Relaxed structures: Po3Bi2

In Po3Bi2, every Bi atom was replaced by P, As or Sb. Each began in the structure of Po3Bi2, and the atoms and the lattice relaxed within its symmetry.

Po3Bi2 (R-3m), relaxed in rev-vdW-DF2 (VASP):
{"group": "R-3m", "cell": {"a": 4.533, "c": 31.096}, "sites": [["Bi", "6c", 0, 0, 0.4], ["Po", "3a", 0, 0, 0], ["Po", "6c", 0, 0, 0.2087]]}

Po3Bi2 (R-3m), relaxed in LDA (SIESTA):
{"group": "R-3m", "cell": {"a": 4.474, "c": 30.479}, "sites": [["Bi", "6c", 0, 0, 0.4002], ["Po", "3a", 0, 0, 0], ["Po", "6c", 0, 0, 0.2074]]}

Po3P2 (R-3m), relaxed in rev-vdW-DF2 (VASP):
{"group": "R-3m", "cell": {"a": 4.105, "c": 28.582}, "sites": [["P", "6c", 0, 0, 0.3965], ["Po", "3a", 0, 0, 0], ["Po", "6c", 0, 0, 0.2133]]}

Po3P2 (R-3m), relaxed in LDA (SIESTA):
{"group": "R-3m", "cell": {"a": 4.075, "c": 28.145}, "sites": [["P", "6c", 0, 0, 0.3964], ["Po", "3a", 0, 0, 0], ["Po", "6c", 0, 0, 0.2126]]}

Po3As2 (R-3m), relaxed in rev-vdW-DF2 (VASP):
{"group": "R-3m", "cell": {"a": 4.227, "c": 29.266}, "sites": [["As", "6c", 0, 0, 0.3977], ["Po", "3a", 0, 0, 0], ["Po", "6c", 0, 0, 0.212]]}

Po3As2 (R-3m), relaxed in LDA (SIESTA):
{"group": "R-3m", "cell": {"a": 4.196, "c": 28.657}, "sites": [["As", "6c", 0, 0, 0.3979], ["Po", "3a", 0, 0, 0], ["Po", "6c", 0, 0, 0.2105]]}

Po3Sb2 (R-3m), relaxed in rev-vdW-DF2 (VASP):
{"group": "R-3m", "cell": {"a": 4.432, "c": 30.67}, "sites": [["Po", "3a", 0, 0, 0], ["Po", "6c", 0, 0, 0.2092], ["Sb", "6c", 0, 0, 0.3992]]}

Po3Sb2 (R-3m), relaxed in LDA (SIESTA):
{"group": "R-3m", "cell": {"a": 4.388, "c": 30.048}, "sites": [["Po", "3a", 0, 0, 0], ["Po", "6c", 0, 0, 0.208], ["Sb", "6c", 0, 0, 0.3995]]}
